Relaxed crystal structures

KAg3S2 (Fd-3m), relaxed in r2SCAN:
{"group": "Fd-3m", "origin": 2, "cell": {"a": 13.106}, "sites": [["K", "16c", 0, 0, 0], ["Ag", "48f", 0.4634, 0.125, 0.125], ["S", "32e", 0.2447, 0.2447, 0.2447]]}

NaAg3S2 (Fd-3m), relaxed in r2SCAN:
{"group": "Fd-3m", "origin": 2, "cell": {"a": 12.409}, "sites": [["Na", "16c", 0, 0, 0], ["Ag", "48f", 0.4534, 0.125, 0.125], ["S", "32e", 0.2359, 0.2359, 0.2359]]}

NaAg3O2 (Ibam), relaxed in r2SCAN:
{"group": "Ibam", "cell": {"a": 6.116, "b": 10.45, "c": 5.953}, "sites": [["Na", "4b", 0.5, 0, 0.25], ["Ag", "4c", 0, 0, 0], ["Ag", "8e", 0.25, 0.25, 0.25], ["O", "8j", 0.2893, 0.1103, 0]]}

CsAg3O2 (P-3m1), relaxed in r2SCAN:
{"group": "P-3m1", "cell": {"a": 5.693, "c": 5.41}, "sites": [["Cs", "1a", 0, 0, 0], ["Ag", "3f", 0.5, 0, 0.5], ["O", "2d", "1/3", "2/3", 0.2665]]}

CsCu3O2 (P-3m1), relaxed in r2SCAN:
{"group": "P-3m1", "cell": {"a": 5.106, "c": 5.59}, "sites": [["Cs", "1a", 0, 0, 0], ["Cu", "3f", 0.5, 0, 0.5], ["O", "2d", "1/3", "2/3", 0.3047]]}

CsCu3S2 (P-3m1), relaxed in r2SCAN:
{"group": "P-3m1", "cell": {"a": 5.314, "c": 6.696}, "sites": [["Cs", "1a", 0, 0, 0], ["Cu", "3f", 0.5, 0, 0.5], ["S", "2d", "1/3", "2/3", 0.273]]}

NaCu3O2 (Ibam), relaxed in r2SCAN:
{"group": "Ibam", "cell": {"a": 5.844, "b": 9.515, "c": 5.48}, "sites": [["Na", "4b", 0.5, 0, 0.25], ["Cu", "4c", 0, 0, 0], ["Cu", "8e", 0.25, 0.25, 0.25], ["O", "8j", 0.2563, 0.1193, 0]]}

LiCu3O2 (Ibam), relaxed in r2SCAN:
{"group": "Ibam", "cell": {"a": 5.576, "b": 9.057, "c": 5.199}, "sites": [["Li", "4b", 0.5, 0, 0.25], ["Cu", "4c", 0, 0, 0], ["Cu", "8e", 0.25, 0.25, 0.25], ["O", "8j", 0.2933, 0.1047, 0]]}

LiAg3O2 (Ibam), relaxed in r2SCAN:
{"group": "Ibam", "cell": {"a": 5.963, "b": 9.945, "c": 5.657}, "sites": [["Li", "4b", 0.5, 0, 0.25], ["Ag", "4c", 0, 0, 0], ["Ag", "8e", 0.25, 0.25, 0.25], ["O", "8j", 0.3193, 0.0959, 0]]}

KAg3O2 (Fd-3m), relaxed in r2SCAN:
{"group": "Fd-3m", "origin": 2, "cell": {"a": 11.723}, "sites": [["K", "16c", 0, 0, 0], ["Ag", "48f", 0.4541, 0.125, 0.125], ["O", "32e", 0.244, 0.244, 0.244]]}

NaCu3S2 (Fd-3m), relaxed in r2SCAN:
{"group": "Fd-3m", "origin": 2, "cell": {"a": 11.851}, "sites": [["Na", "16c", 0, 0, 0], ["Cu", "48f", 0.4682, 0.125, 0.125], ["S", "32e", 0.2443, 0.2443, 0.2443]]}

KCu3Se2 (P-3m1), relaxed in r2SCAN:
{"group": "P-3m1", "cell": {"a": 5.193, "c": 6.523}, "sites": [["K", "1a", 0, 0, 0], ["Cu", "3f", 0.5, 0, 0.5], ["Se", "2d", "1/3", "2/3", 0.2336]]}

KAg3Se2 (P-3m1), relaxed in r2SCAN:
{"group": "P-3m1", "cell": {"a": 5.79, "c": 6.157}, "sites": [["K", "1a", 0, 0, 0], ["Ag", "3f", 0.5, 0, 0.5], ["Se", "2d", "1/3", "2/3", 0.1949]]}

NaAg3Se2 (P-3m1), relaxed in r2SCAN:
{"group": "P-3m1", "cell": {"a": 5.677, "c": 5.923}, "sites": [["Na", "1a", 0, 0, 0], ["Ag", "3f", 0.5, 0, 0.5], ["Se", "2d", "1/3", "2/3", 0.1764]]}

KAg3O2 (Ibam), relaxed in r2SCAN:
{"group": "Ibam", "cell": {"a": 6.35, "b": 11.069, "c": 6.184}, "sites": [["K", "4b", 0.5, 0, 0.25], ["Ag", "4c", 0, 0, 0], ["Ag", "8e", 0.25, 0.25, 0.25], ["O", "8j", 0.2509, 0.1238, 0]]}
